Relaxed point defects in GdVO4 (I41/a)

Each is one defect in a periodic cell, named by the atoms that it adds and removes. Nearby atoms may have rearranged, and its site needn't be the most stable one. Unless it was free, the lattice is the bulk crystal's, which may come from another functional.

One V vacancy (Gd16O64V15, net moment 1 μB), relaxed in r2SCAN+U:
95
Lattice="-10.1456 0 0 0 -10.1456 0 15.2184 15.2184 11.3703" pbc="T T T"
O -1.512 0.404 0.339
O -3.894 -8.137 0.5
O -6.331 -4.503 0.519
O -8.846 -3.109 0.488
O -3.787 -3.108 0.5
O -6.408 0.549 0.517
O -1.265 -4.527 0.569
O -9.01 -8.047 0.791
Gd -7.519 -1.35 1.338
Gd -2.54 -6.37 1.379
V -5.029 -3.809 1.42
V 0.011 -3.766 1.428
Gd -2.468 -1.161 1.355
V -5.124 1.282 1.426
Gd -7.587 -6.249 1.478
O 0.144 1.648 1.575
O -0.54 2.678 2.17
O -4.327 -5.09 2.332
O -5.744 -2.507 2.321
O -0.623 -2.414 2.306
O -5.812 2.567 2.348
O 0.758 -4.974 2.392
O -4.378 0.037 2.352
O 3.077 0.03 3.237
O -1.801 -5.081 3.35
O -1.669 0.02 3.348
O -3.171 2.537 3.324
O 3.297 -5.041 3.369
O -3.218 -2.528 3.405
O 1.852 -2.47 3.368
O 1.83 2.609 3.42
V -2.471 1.255 4.242
V -2.542 -3.829 4.278
V 2.548 -3.774 4.265
Gd 5.078 -1.249 4.252
V 2.508 1.285 4.264
Gd 0.027 3.844 4.296
Gd 5.099 3.775 4.263
Gd -0.049 -1.366 4.359
O 1.201 0.527 5.105
O 6.391 0.532 5.142
O 3.854 1.924 5.141
O -1.255 -3.125 5.21
O 3.817 -3.074 5.182
O -1.23 2.003 5.165
O 1.28 5.644 5.181
O 6.325 5.597 5.174
O -1.269 -0.57 6.212
O 3.808 -0.546 6.161
O 1.282 3.059 6.186
O 6.349 3.07 6.199
O -1.251 4.508 6.21
O 3.817 4.493 6.184
O 1.252 8.14 6.221
O 6.314 8.149 6.202
Gd 0.009 1.245 7.101
Gd 5.086 1.264 7.107
V 2.551 3.777 7.109
V 7.618 3.789 7.116
Gd 0.01 6.321 7.149
Gd 5.068 6.312 7.113
V 2.554 8.863 7.096
V 7.594 8.851 7.113
O 3.262 2.483 7.988
O 8.338 2.502 8.01
O 1.814 5.034 8.021
O 6.897 5.071 8.008
O 3.271 7.604 8.004
O 8.295 7.574 8.017
O 1.833 10.137 7.995
O 6.879 10.127 8.019
O 10.874 2.488 9.017
O 4.369 5.009 8.992
O 9.382 5.064 9.012
O 9.424 10.119 9.043
O 4.379 10.156 9.035
O 5.818 2.57 9.069
O 5.78 7.551 9.095
O 10.813 7.596 9.064
V 10.118 3.769 9.893
Gd 7.596 11.375 9.931
Gd 12.683 11.375 9.944
V 5.059 3.811 10.004
Gd 7.595 6.294 9.954
Gd 12.724 6.279 10.012
V 10.109 8.848 9.984
V 5.065 8.866 9.958
O 11.308 4.488 10.846
O 13.909 8.196 10.838
O 13.942 13.118 10.821
O 8.845 13.197 10.82
O 6.335 4.553 10.934
O 8.79 8.152 10.877
O 6.339 9.568 10.881
O 11.399 9.583 10.871
